Relaxed structures from a DFT study of these cases:
- a 2-atom Ta cluster on α-cristobalite SiO2(101) with 4.9 F per nm²
- a single Ta adatom on α-cristobalite SiO2(101) with 4.9 F per nm²
- a 3-atom Ta cluster on α-cristobalite SiO2(101) with 4.9 F per nm²
- a 4-atom Ta cluster on α-cristobalite SiO2(101) with 4.9 F per nm²
- a 5-atom Ta cluster on α-cristobalite SiO2(101) with 4.9 F per nm²
- a 6-atom Ta cluster on α-cristobalite SiO2(101) with 4.9 F per nm²

They can include metastable forms and reference structures, such as a clean host or a free molecule. Learned potentials proposed many of the starting structures, and made any amorphous part.

A slab (F8H8O56Si32Ta5, net moment 1 μB), relaxed in r2SCAN+rVV10 with the first 40 atoms held:
109
Lattice="12.8567 0 0 -2.0524 12.6918 0 0 0 26.7" pbc="T T F"
H 7.08 2.814 2
H 3.353 5.987 2
H -0.375 9.16 2
H 8.755 12.333 2
H 1.73 0.184 2.474
H 10.859 3.357 2.474
H 7.132 6.53 2.474
H 3.405 9.703 2.474
O 5.86 1.102 3.332
O 2.133 4.275 3.332
O 11.262 7.448 3.332
O 7.535 10.621 3.332
Si 6.589 2.542 3.355
Si 2.862 5.715 3.355
Si -0.866 8.888 3.355
Si 8.264 12.061 3.355
Si 2.254 0.294 3.843
O 9.267 0.518 3.774
Si 11.383 3.467 3.843
O 5.539 3.691 3.774
Si 7.656 6.64 3.843
O 1.812 6.864 3.774
Si 3.929 9.813 3.843
O 10.941 10.037 3.774
O 0 2.816 3.898
O 9.129 5.989 3.898
O 5.402 9.162 3.898
O 1.675 12.335 3.898
Si 5.232 0.017 4.345
O 2.383 1.84 4.29
Si 1.505 3.19 4.345
O 11.512 5.013 4.29
Si 10.634 6.363 4.345
O 7.785 8.186 4.29
Si 6.907 9.536 4.345
O 4.058 11.359 4.29
O 7.806 2.578 4.414
O 4.078 5.75 4.414
O 0.351 8.923 4.414
O 9.48 12.096 4.414
Si 9.102 1.726 4.815
Si 5.38 4.891 4.844
Si 10.781 11.239 4.847
O 10.409 2.672 4.863
O 6.676 5.852 4.867
Si 1.651 8.065 4.85
O 2.951 9.024 4.865
O -0.779 12.206 4.867
O 5.263 0.69 5.804
O 1.537 3.813 5.836
O 6.898 10.198 5.833
O 10.654 6.938 5.852
O 8.89 1.078 6.269
O 5.239 4.28 6.343
O 1.498 7.469 6.345
O 10.649 10.638 6.339
O 11.308 0.692 7.307
Si 5.047 0.401 7.372
Si 1.235 3.56 7.394
Si 10.245 6.602 7.385
Si 6.543 9.959 7.405
O 9.626 5.139 7.532
O 5.845 8.496 7.452
O 2.324 11.633 7.516
Si 9.797 1.214 7.575
O 0.695 2.062 7.614
Si 6.043 4.459 7.734
O 0.051 10.238 7.703
O 7.481 3.763 7.769
O 3.697 6.968 7.76
Si 2.211 7.603 7.796
Si -1.483 10.731 7.784
O 3.957 1.481 7.918
O 0.144 4.613 7.92
O 9.176 7.715 7.864
O 6.438 0.594 8.144
O 5.561 11.042 8.063
Si 12.617 0.916 8.217
O 9.885 2.7 8.18
O 2.608 3.739 8.238
O 6.094 5.999 8.183
O 11.573 6.788 8.303
Si 5.177 7.32 8.301
O 2.356 9.14 8.253
O 7.926 9.971 8.254
Si 1.518 10.508 8.325
O -1.449 12.256 8.326
Si 8.947 4.046 8.613
O 9.136 0.301 8.745
Si 3.761 2.788 8.814
Si -0.046 5.925 8.842
Si 9.112 9.03 8.783
O 10.519 9.82 8.798
O 5.174 3.625 8.894
O 1.304 6.797 8.859
Si 5.494 12.398 9.06
F 12.111 1.332 9.668
F 5.102 7.733 9.817
F 1.377 10.965 9.822
F 3.447 2.405 10.302
F -0.352 5.467 10.315
F 8.814 8.595 10.266
Ta 6.821 2.782 10.377
Ta 9.184 1.739 10.56
Ta 8.837 4.177 11.173
Ta 6.775 0.39 11.514
F 3.113 12.616 12.386
Ta 7.939 2.265 12.864
F 8.132 2.048 14.751

A slab (F8H8O56Si32Ta5, net moment 1 μB), relaxed in PBEsol with the first 40 atoms held:
109
Lattice="12.8567 0 0 -2.0524 12.6918 0 0 0 26.7" pbc="T T F"
H 7.08 2.814 2
H 3.353 5.987 2
H -0.375 9.16 2
H 8.755 12.333 2
H 1.73 0.184 2.474
H 10.859 3.357 2.474
H 7.132 6.53 2.474
H 3.405 9.703 2.474
O 5.86 1.102 3.332
O 2.133 4.275 3.332
O 11.262 7.448 3.332
O 7.535 10.621 3.332
Si 6.589 2.542 3.355
Si 2.862 5.715 3.355
Si -0.866 8.888 3.355
Si 8.264 12.061 3.355
Si 2.254 0.294 3.843
O 9.267 0.518 3.774
Si 11.383 3.467 3.843
O 5.539 3.691 3.774
Si 7.656 6.64 3.843
O 1.812 6.864 3.774
Si 3.929 9.813 3.843
O 10.941 10.037 3.774
O 0 2.816 3.898
O 9.129 5.989 3.898
O 5.402 9.162 3.898
O 1.675 12.335 3.898
Si 5.232 0.017 4.345
O 2.383 1.84 4.29
Si 1.505 3.19 4.345
O 11.512 5.013 4.29
Si 10.634 6.363 4.345
O 7.785 8.186 4.29
Si 6.907 9.536 4.345
O 4.058 11.359 4.29
O 7.806 2.578 4.414
O 4.078 5.75 4.414
O 0.351 8.923 4.414
O 9.48 12.096 4.414
Si 9.109 1.722 4.849
O 10.417 2.675 4.884
Si 5.379 4.891 4.86
O 6.686 5.848 4.883
Si 1.649 8.064 4.856
O 2.958 9.022 4.882
Si 10.778 11.233 4.86
O -0.77 12.193 4.882
O 1.546 3.813 5.844
O 10.653 6.994 5.842
O 6.947 10.157 5.84
O 5.286 0.632 5.856
O 8.911 1.14 6.349
O 1.426 7.476 6.348
O 5.184 4.29 6.354
O 10.564 10.639 6.352
Si 4.732 0.359 7.353
O 0.291 2.126 7.409
Si 1.029 3.565 7.356
Si 10.152 6.828 7.382
Si 6.469 9.91 7.366
O 1.95 11.611 7.357
O 9.396 5.389 7.469
O 5.708 8.488 7.456
O 5.388 11.088 7.724
Si 9.561 1.34 7.822
O 3.678 1.511 7.771
Si 5.816 4.448 7.844
O -0.025 4.716 7.769
O 3.587 6.965 7.781
Si 2.111 7.614 7.816
O 9.187 8.034 7.799
Si -1.647 10.785 7.832
O 11.018 0.641 7.897
O 7.304 3.807 7.89
O -0.168 10.111 7.858
O 9.725 2.893 8.238
O -1.458 12.355 8.228
Si 12.53 0.975 8.349
O 5.927 5.988 8.306
O 2.254 9.167 8.268
Si 1.328 10.484 8.33
O 2.268 3.628 8.4
Si 8.792 4.213 8.378
O 11.435 6.844 8.383
Si 5.053 7.339 8.38
O 7.689 10.073 8.406
O 5.933 0.399 8.46
Si 3.542 2.732 8.83
Si -0.166 5.94 8.822
Si 5.243 12.294 8.771
O 8.568 0.585 8.864
O 4.879 3.628 8.881
O 1.182 6.83 8.884
O 10.299 10.04 8.94
Si 8.801 9.007 9.107
F 7.491 7.746 9.633
F 1.318 11.025 9.819
F 12.541 1.496 9.863
F 8.778 4.644 9.899
F 4.828 7.83 9.867
F 3.295 2.159 10.279
F -0.41 5.363 10.271
F 5.199 11.671 10.266
Ta 10.207 10.059 11.137
Ta 7.448 10.943 11.146
Ta 8.26 8.571 11.535
Ta 9.445 12.334 11.802
Ta 8.651 10.501 13.348

A slab (F8H8O56Si32Ta5, net moment 1 μB), relaxed in rev-vdW-DF2 with the first 40 atoms held:
109
Lattice="12.8567 0 0 -2.0524 12.6918 0 0 0 26.7" pbc="T T F"
H 7.08 2.814 2
H 3.353 5.987 2
H -0.375 9.16 2
H 8.755 12.333 2
H 1.73 0.184 2.474
H 10.859 3.357 2.474
H 7.132 6.53 2.474
H 3.405 9.703 2.474
O 5.86 1.102 3.332
O 2.133 4.275 3.332
O 11.262 7.448 3.332
O 7.535 10.621 3.332
Si 6.589 2.542 3.355
Si 2.862 5.715 3.355
Si -0.866 8.888 3.355
Si 8.264 12.061 3.355
Si 2.254 0.294 3.843
O 9.267 0.518 3.774
Si 11.383 3.467 3.843
O 5.539 3.691 3.774
Si 7.656 6.64 3.843
O 1.812 6.864 3.774
Si 3.929 9.813 3.843
O 10.941 10.037 3.774
O 0 2.816 3.898
O 9.129 5.989 3.898
O 5.402 9.162 3.898
O 1.675 12.335 3.898
Si 5.232 0.017 4.345
O 2.383 1.84 4.29
Si 1.505 3.19 4.345
O 11.512 5.013 4.29
Si 10.634 6.363 4.345
O 7.785 8.186 4.29
Si 6.907 9.536 4.345
O 4.058 11.359 4.29
O 7.806 2.578 4.414
O 4.078 5.75 4.414
O 0.351 8.923 4.414
O 9.48 12.096 4.414
Si 9.107 1.718 4.857
O 10.418 2.675 4.893
Si 5.377 4.887 4.866
O 6.687 5.846 4.893
Si 1.647 8.061 4.862
O 2.959 9.02 4.893
Si 10.776 11.23 4.866
O -0.767 12.191 4.891
O 1.555 3.839 5.838
O 10.666 6.996 5.844
O 6.944 10.168 5.84
O 5.283 0.641 5.857
O 8.903 1.121 6.354
O 5.171 4.267 6.354
O 1.403 7.463 6.351
O 10.55 10.628 6.356
Si 4.712 0.343 7.346
O 0.257 2.106 7.307
Si 0.996 3.552 7.332
O 1.949 11.578 7.324
O 9.359 5.38 7.436
Si 10.134 6.819 7.373
O 5.702 8.458 7.418
Si 6.45 9.898 7.361
O 5.356 11.063 7.734
Si 9.549 1.315 7.834
O 3.634 1.478 7.766
O -0.074 4.691 7.757
O 3.572 6.931 7.77
Si 2.093 7.583 7.821
O 9.178 8.043 7.773
Si -1.656 10.782 7.835
O 11.008 0.61 7.918
O 7.285 3.771 7.907
Si 5.793 4.416 7.853
O -0.182 10.088 7.868
O 9.72 2.877 8.238
O -1.449 12.357 8.216
Si 12.533 0.981 8.312
O 5.911 5.96 8.31
O 2.241 9.137 8.282
Si 1.324 10.465 8.32
O 2.21 3.585 8.413
Si 8.781 4.199 8.367
O 11.397 6.82 8.406
Si 5.042 7.32 8.359
O 7.663 10.05 8.416
O 5.906 0.387 8.466
Si 3.496 2.697 8.834
Si -0.2 5.907 8.829
Si 5.214 12.274 8.786
O 8.546 0.563 8.872
O 4.836 3.598 8.878
O 1.158 6.789 8.883
O 10.267 10.069 8.951
Si 8.795 8.999 9.095
F 7.484 7.685 9.631
F 12.588 1.562 9.801
F 4.812 7.849 9.839
F 1.324 11.043 9.803
F 8.785 4.66 9.887
F 3.261 2.111 10.285
F -0.438 5.314 10.278
F 5.152 11.648 10.281
Ta 10.21 10.016 11.172
Ta 7.421 10.861 11.319
Ta 8.282 8.471 11.531
Ta 9.429 12.256 11.988
Ta 8.714 10.326 13.466

A slab (F8H8O56Si32Ta6, net moment 2 μB), relaxed in r2SCAN+rVV10 with the first 40 atoms held:
110
Lattice="12.8567 0 0 -2.0524 12.6918 0 0 0 26.7" pbc="T T F"
H 7.08 2.814 2
H 3.353 5.987 2
H -0.375 9.16 2
H 8.755 12.333 2
H 1.73 0.184 2.474
H 10.859 3.357 2.474
H 7.132 6.53 2.474
H 3.405 9.703 2.474
O 5.86 1.102 3.332
O 2.133 4.275 3.332
O 11.262 7.448 3.332
O 7.535 10.621 3.332
Si 6.589 2.542 3.355
Si 2.862 5.715 3.355
Si -0.866 8.888 3.355
Si 8.264 12.061 3.355
Si 2.254 0.294 3.843
O 9.267 0.518 3.774
Si 11.383 3.467 3.843
O 5.539 3.691 3.774
Si 7.656 6.64 3.843
O 1.812 6.864 3.774
Si 3.929 9.813 3.843
O 10.941 10.037 3.774
O 0 2.816 3.898
O 9.129 5.989 3.898
O 5.402 9.162 3.898
O 1.675 12.335 3.898
Si 5.232 0.017 4.345
O 2.383 1.84 4.29
Si 1.505 3.19 4.345
O 11.512 5.013 4.29
Si 10.634 6.363 4.345
O 7.785 8.186 4.29
Si 6.907 9.536 4.345
O 4.058 11.359 4.29
O 7.806 2.578 4.414
O 4.078 5.75 4.414
O 0.351 8.923 4.414
O 9.48 12.096 4.414
Si 9.104 1.719 4.845
Si 5.375 4.892 4.843
Si 1.647 8.066 4.842
Si 10.775 11.236 4.843
O 10.407 2.676 4.865
O 6.681 5.843 4.867
O 2.952 9.018 4.866
O -0.776 12.191 4.864
O 5.275 0.645 5.833
O 1.527 3.844 5.83
O 10.675 6.997 5.817
O 6.971 10.143 5.844
O 8.921 1.134 6.337
O 5.161 4.286 6.322
O 1.43 7.479 6.331
O 10.566 10.641 6.325
Si 4.764 0.328 7.329
O 0.309 2.095 7.307
Si 1.048 3.525 7.336
Si 10.187 6.805 7.337
O 1.996 11.573 7.311
O 5.778 8.457 7.426
Si 6.527 9.891 7.382
O 9.457 5.365 7.46
O 3.624 6.995 7.706
O 9.232 8.011 7.73
Si 9.555 1.302 7.815
O 3.687 1.443 7.775
O 7.317 3.814 7.771
Si 5.819 4.417 7.792
Si 2.146 7.61 7.775
O -0.166 10.128 7.816
Si -1.639 10.8 7.786
O 5.454 11.045 7.768
O 11.028 0.643 7.871
O -0.011 4.625 7.871
O 9.706 2.862 8.217
O -1.46 12.356 8.194
Si 12.542 0.985 8.287
Si 8.789 4.181 8.307
O 5.914 5.946 8.273
O 11.512 6.84 8.27
Si 5.088 7.322 8.319
O 2.226 9.145 8.259
Si 1.334 10.479 8.284
O 5.989 0.384 8.373
O 2.298 3.565 8.351
O 7.746 9.992 8.424
Si 3.57 2.682 8.797
O 4.909 3.568 8.817
Si -0.119 5.953 8.76
O 1.255 6.762 8.829
Si 5.257 12.255 8.806
O 8.582 0.549 8.851
O 10.281 10.093 8.894
Si 8.878 8.955 9.044
F 7.493 7.69 9.534
F 12.588 1.538 9.76
F 8.689 4.627 9.82
F 4.857 7.799 9.802
F 1.304 11.054 9.75
F 3.327 2.153 10.253
F -0.468 5.555 10.285
F 5.04 11.702 10.258
Ta 10.668 9.461 10.964
Ta 8.615 7.554 11.321
Ta 11.104 7.066 11.672
Ta 9.345 9.186 13.135
Ta -1.071 8.637 13.584
Ta 9.903 6.841 13.929

A slab (F8H8O56Si32Ta6), relaxed in r2SCAN+rVV10 with the first 40 atoms held:
110
Lattice="12.8567 0 0 -2.0524 12.6918 0 0 0 26.7" pbc="T T F"
H 7.08 2.814 2
H 3.353 5.987 2
H -0.375 9.16 2
H 8.755 12.333 2
H 1.73 0.184 2.474
H 10.859 3.357 2.474
H 7.132 6.53 2.474
H 3.405 9.703 2.474
O 5.86 1.102 3.332
O 2.133 4.275 3.332
O 11.262 7.448 3.332
O 7.535 10.621 3.332
Si 6.589 2.542 3.355
Si 2.862 5.715 3.355
Si -0.866 8.888 3.355
Si 8.264 12.061 3.355
Si 2.254 0.294 3.843
O 9.267 0.518 3.774
Si 11.383 3.467 3.843
O 5.539 3.691 3.774
Si 7.656 6.64 3.843
O 1.812 6.864 3.774
Si 3.929 9.813 3.843
O 10.941 10.037 3.774
O 0 2.816 3.898
O 9.129 5.989 3.898
O 5.402 9.162 3.898
O 1.675 12.335 3.898
Si 5.232 0.017 4.345
O 2.383 1.84 4.29
Si 1.505 3.19 4.345
O 11.512 5.013 4.29
Si 10.634 6.363 4.345
O 7.785 8.186 4.29
Si 6.907 9.536 4.345
O 4.058 11.359 4.29
O 7.806 2.578 4.414
O 4.078 5.75 4.414
O 0.351 8.923 4.414
O 9.48 12.096 4.414
Si 9.103 1.716 4.841
Si 5.38 4.892 4.849
Si 1.649 8.067 4.842
Si 10.772 11.236 4.842
O 10.407 2.673 4.866
O 6.681 5.846 4.864
O 2.951 9.022 4.867
O -0.776 12.188 4.867
O 5.267 0.638 5.838
O 1.505 3.83 5.839
O 10.68 6.996 5.819
O 6.975 10.188 5.819
O 8.906 1.099 6.316
O 5.202 4.3 6.34
O 1.456 7.481 6.336
O 10.537 10.638 6.324
Si 4.747 0.371 7.34
Si 1.02 3.533 7.349
Si 10.121 6.826 7.321
O 5.765 8.496 7.348
O 0.303 2.09 7.356
O 9.407 5.377 7.428
Si 6.522 9.932 7.351
O 1.93 11.638 7.358
O 9.156 8.037 7.673
O 5.438 11.078 7.742
Si 9.55 1.289 7.785
O 3.715 1.536 7.761
Si 5.839 4.476 7.823
O 3.61 7.028 7.814
Si 2.126 7.64 7.8
O -0.198 10.118 7.81
Si -1.68 10.772 7.788
O 11.016 0.612 7.851
O 7.314 3.822 7.881
O -0.048 4.646 7.861
O 9.736 2.857 8.115
O 5.977 6.032 8.213
O -1.503 12.32 8.233
Si 12.514 0.965 8.308
Si 8.825 4.17 8.31
O 11.431 6.858 8.297
Si 5.112 7.381 8.294
O 2.203 9.185 8.258
Si 1.288 10.505 8.296
O 5.97 0.401 8.388
O 2.265 3.608 8.368
O 7.731 10.015 8.394
Si -0.172 5.977 8.744
O 8.569 0.577 8.844
Si 3.565 2.759 8.803
O 4.868 3.693 8.843
O 1.193 6.803 8.824
Si 5.248 12.275 8.797
O 10.269 10.019 8.908
Si 8.851 8.956 9.066
F 12.527 1.503 9.788
F 8.903 4.55 9.835
F 5.066 7.941 9.763
F 1.212 11.047 9.777
F 3.329 2.191 10.245
F 5.053 11.707 10.248
F -0.549 5.612 10.275
Ta 11.015 9.725 10.941
F 6.861 6.177 11.086
Ta 8.268 7.481 11.09
Ta 10.867 7.24 11.347
Ta 9.003 9.59 12.436
Ta 11.358 8.78 13.435
Ta 9.388 7.318 13.598

A slab (F8H8O56Si32Ta6), relaxed in r2SCAN+rVV10 with the first 40 atoms held:
110
Lattice="12.8567 0 0 -2.0524 12.6918 0 0 0 26.7" pbc="T T F"
H 7.08 2.814 2
H 3.353 5.987 2
H -0.375 9.16 2
H 8.755 12.333 2
H 1.73 0.184 2.474
H 10.859 3.357 2.474
H 7.132 6.53 2.474
H 3.405 9.703 2.474
O 5.86 1.102 3.332
O 2.133 4.275 3.332
O 11.262 7.448 3.332
O 7.535 10.621 3.332
Si 6.589 2.542 3.355
Si 2.862 5.715 3.355
Si -0.866 8.888 3.355
Si 8.264 12.061 3.355
Si 2.254 0.294 3.843
O 9.267 0.518 3.774
Si 11.383 3.467 3.843
O 5.539 3.691 3.774
Si 7.656 6.64 3.843
O 1.812 6.864 3.774
Si 3.929 9.813 3.843
O 10.941 10.037 3.774
O 0 2.816 3.898
O 9.129 5.989 3.898
O 5.402 9.162 3.898
O 1.675 12.335 3.898
Si 5.232 0.017 4.345
O 2.383 1.84 4.29
Si 1.505 3.19 4.345
O 11.512 5.013 4.29
Si 10.634 6.363 4.345
O 7.785 8.186 4.29
Si 6.907 9.536 4.345
O 4.058 11.359 4.29
O 7.806 2.578 4.414
O 4.078 5.75 4.414
O 0.351 8.923 4.414
O 9.48 12.096 4.414
Si 9.105 1.718 4.843
Si 5.377 4.894 4.844
Si 1.647 8.065 4.844
Si 10.771 11.234 4.847
O 10.406 2.674 4.866
O 6.679 5.848 4.865
O 2.949 9.022 4.865
O -0.777 12.186 4.867
O 5.29 0.642 5.838
O 10.742 6.996 5.83
O 1.513 3.774 5.855
O 6.943 10.128 5.852
O 8.898 1.127 6.33
O 5.182 4.314 6.337
O 1.44 7.472 6.328
O 10.512 10.636 6.324
O 9.345 5.195 7.06
Si 5.143 0.039 7.327
Si 10.554 6.287 7.261
O 1.841 11.705 7.307
O 0.155 2.162 7.433
Si 1.378 3.239 7.382
O 5.577 8.546 7.412
Si 6.857 9.553 7.366
Si 9.49 1.282 7.826
O 2.726 2.421 7.763
Si 5.753 4.511 7.834
O 11.85 5.534 7.829
Si 2.019 7.655 7.819
O 8.205 8.825 7.8
O -0.204 10.14 7.766
Si -1.698 10.762 7.792
O 4.403 11.906 7.754
O 10.943 0.598 7.932
O 7.225 3.835 7.94
O 3.488 6.991 7.93
Si 8.771 4.166 8.141
O 9.651 2.841 8.221
O 5.913 6.064 8.232
O 2.192 9.222 8.218
O -1.569 12.318 8.234
Si 4.993 7.382 8.35
Si 1.27 10.541 8.253
Si 12.455 0.969 8.356
O 4.939 1.216 8.402
O 1.204 4.444 8.417
O 10.081 7.332 8.391
O 6.63 10.761 8.411
Si 3.928 2.397 8.824
Si 5.6 11.908 8.829
O 8.439 0.622 8.853
O 4.748 3.786 8.857
O 0.971 6.995 8.866
O 10.323 9.94 8.905
Si 0.075 5.449 9.134
Si 9.171 8.634 9.152
F 8.962 4.893 9.58
F 1.232 11.087 9.735
F 5.011 7.872 9.848
F 12.487 1.432 9.861
F 3.38 2.128 10.267
F 5.026 11.644 10.264
Ta 10.406 6.504 10.426
Ta 0.12 7.601 10.801
Ta 11.126 9.33 11.041
Ta -0.44 5.254 11.665
Ta 9.008 8.216 11.652
Ta 11.237 7.442 12.881
F -0.201 3.994 13.081
F 9.365 7.773 13.749

A slab (F8H8O56Si32Ta6, net moment 2 μB), relaxed in r2SCAN+rVV10 with the first 40 atoms held:
110
Lattice="12.8567 0 0 -2.0524 12.6918 0 0 0 26.7" pbc="T T F"
H 7.08 2.814 2
H 3.353 5.987 2
H -0.375 9.16 2
H 8.755 12.333 2
H 1.73 0.184 2.474
H 10.859 3.357 2.474
H 7.132 6.53 2.474
H 3.405 9.703 2.474
O 5.86 1.102 3.332
O 2.133 4.275 3.332
O 11.262 7.448 3.332
O 7.535 10.621 3.332
Si 6.589 2.542 3.355
Si 2.862 5.715 3.355
Si -0.866 8.888 3.355
Si 8.264 12.061 3.355
Si 2.254 0.294 3.843
O 9.267 0.518 3.774
Si 11.383 3.467 3.843
O 5.539 3.691 3.774
Si 7.656 6.64 3.843
O 1.812 6.864 3.774
Si 3.929 9.813 3.843
O 10.941 10.037 3.774
O 0 2.816 3.898
O 9.129 5.989 3.898
O 5.402 9.162 3.898
O 1.675 12.335 3.898
Si 5.232 0.017 4.345
O 2.383 1.84 4.29
Si 1.505 3.19 4.345
O 11.512 5.013 4.29
Si 10.634 6.363 4.345
O 7.785 8.186 4.29
Si 6.907 9.536 4.345
O 4.058 11.359 4.29
O 7.806 2.578 4.414
O 4.078 5.75 4.414
O 0.351 8.923 4.414
O 9.48 12.096 4.414
Si 9.104 1.719 4.846
Si 5.374 4.893 4.841
Si 1.646 8.062 4.846
Si 10.779 11.236 4.845
O 10.409 2.672 4.868
O 6.679 5.846 4.868
O 2.951 9.019 4.864
O -0.775 12.195 4.866
O 5.256 0.67 5.831
O 1.539 3.829 5.819
O 10.68 6.98 5.837
O 6.953 10.168 5.832
O 8.908 1.116 6.33
O 5.159 4.301 6.329
O 1.437 7.464 6.327
O 10.596 10.638 6.332
Si 4.769 0.353 7.334
Si 1.033 3.622 7.333
O 5.741 8.419 7.335
Si 6.448 9.868 7.333
O 1.978 11.617 7.309
O 0.326 2.17 7.432
O 9.48 5.305 7.434
Si 10.234 6.736 7.374
O 7.346 3.807 7.717
O 0.051 4.799 7.745
O 11.047 0.637 7.819
Si 9.556 1.259 7.805
Si 5.874 4.439 7.772
O 3.582 6.953 7.781
Si 2.099 7.613 7.79
O 9.164 7.891 7.764
Si -1.613 10.805 7.804
O 5.371 10.988 7.77
O 3.709 1.462 7.858
O -0.144 10.139 7.857
O 5.971 5.976 8.248
O 2.287 9.178 8.182
O -1.454 12.367 8.189
Si 12.539 0.992 8.308
O 9.662 2.795 8.268
O 2.352 3.663 8.283
Si 8.81 4.156 8.325
Si 5.068 7.305 8.277
Si 1.368 10.488 8.279
O 6.012 0.4 8.36
O 11.471 6.84 8.39
O 7.674 9.939 8.377
Si 3.597 2.788 8.746
O 8.622 0.433 8.828
O 4.963 3.609 8.828
Si 8.985 9.101 8.806
Si 5.242 12.221 8.798
O 1.186 6.893 8.896
O 10.271 10.068 8.855
Si -0.324 5.753 9.046
F 11.181 4.625 9.594
F 12.512 1.428 9.824
F 8.567 4.622 9.81
F 5.013 7.851 9.757
F 1.404 11.04 9.756
F 3.257 2.379 10.28
F 8.763 8.547 10.259
F 5.004 11.681 10.252
Ta 1.285 6.254 10.995
Ta -0.655 4.67 11.536
Ta 1.81 3.736 11.64
Ta -0.43 6.728 13.011
Ta 1.66 5.461 13.584
Ta 0.05 3.633 13.776

A slab (F8H8O56Si32Ta6, net moment 2 μB), relaxed in PBEsol with the first 40 atoms held:
110
Lattice="12.8567 0 0 -2.0524 12.6918 0 0 0 26.7" pbc="T T F"
H 7.08 2.814 2
H 3.353 5.987 2
H -0.375 9.16 2
H 8.755 12.333 2
H 1.73 0.184 2.474
H 10.859 3.357 2.474
H 7.132 6.53 2.474
H 3.405 9.703 2.474
O 5.86 1.102 3.332
O 2.133 4.275 3.332
O 11.262 7.448 3.332
O 7.535 10.621 3.332
Si 6.589 2.542 3.355
Si 2.862 5.715 3.355
Si -0.866 8.888 3.355
Si 8.264 12.061 3.355
Si 2.254 0.294 3.843
O 9.267 0.518 3.774
Si 11.383 3.467 3.843
O 5.539 3.691 3.774
Si 7.656 6.64 3.843
O 1.812 6.864 3.774
Si 3.929 9.813 3.843
O 10.941 10.037 3.774
O 0 2.816 3.898
O 9.129 5.989 3.898
O 5.402 9.162 3.898
O 1.675 12.335 3.898
Si 5.232 0.017 4.345
O 2.383 1.84 4.29
Si 1.505 3.19 4.345
O 11.512 5.013 4.29
Si 10.634 6.363 4.345
O 7.785 8.186 4.29
Si 6.907 9.536 4.345
O 4.058 11.359 4.29
O 7.806 2.578 4.414
O 4.078 5.75 4.414
O 0.351 8.923 4.414
O 9.48 12.096 4.414
Si 9.107 1.718 4.858
O 10.415 2.674 4.884
Si 5.377 4.892 4.853
O 6.685 5.848 4.884
Si 1.649 8.061 4.859
O 2.957 9.021 4.881
Si 10.782 11.236 4.857
O -0.768 12.196 4.883
O 5.256 0.662 5.844
O 1.528 3.826 5.832
O 6.953 10.164 5.843
O 10.683 6.969 5.852
O 5.157 4.303 6.349
O 8.912 1.121 6.353
O 1.441 7.468 6.35
O 10.594 10.641 6.354
Si 4.776 0.357 7.359
Si 1.036 3.623 7.361
Si 10.246 6.734 7.401
O 5.743 8.421 7.375
Si 6.455 9.873 7.356
O 1.983 11.616 7.358
O 0.343 2.16 7.472
O 9.481 5.305 7.48
O 7.353 3.791 7.736
Si 9.566 1.264 7.835
Si 5.881 4.44 7.797
O 0.034 4.788 7.786
O 3.589 6.942 7.816
Si 2.106 7.615 7.821
O 9.171 7.898 7.784
Si -1.608 10.805 7.833
O 5.373 10.998 7.791
O 11.057 0.627 7.851
O 3.709 1.472 7.875
O -0.139 10.122 7.882
O 2.303 9.179 8.233
O -1.432 12.365 8.236
O 9.684 2.8 8.315
O 2.365 3.691 8.307
O 5.994 5.979 8.284
Si 5.076 7.304 8.326
Si 1.367 10.486 8.332
O 6.022 0.424 8.39
Si 12.548 0.989 8.36
Si 8.808 4.154 8.375
O 11.486 6.848 8.424
O 7.684 9.957 8.405
Si 3.602 2.796 8.779
Si 8.991 9.103 8.839
Si 5.249 12.229 8.833
O 8.636 0.44 8.874
O 4.976 3.616 8.872
O 1.194 6.888 8.938
O 10.282 10.072 8.902
Si -0.313 5.754 9.097
F 11.161 4.654 9.69
F 5.02 7.836 9.819
F 1.384 11.024 9.822
F 12.513 1.417 9.886
F 8.539 4.606 9.868
F 3.262 2.377 10.318
F 8.758 8.548 10.299
F 5.002 11.687 10.293
Ta 1.304 6.261 11.033
Ta -0.642 4.72 11.598
Ta 1.812 3.755 11.688
Ta -0.34 6.777 13.058
Ta 1.701 5.453 13.64
Ta 0.103 3.619 13.793
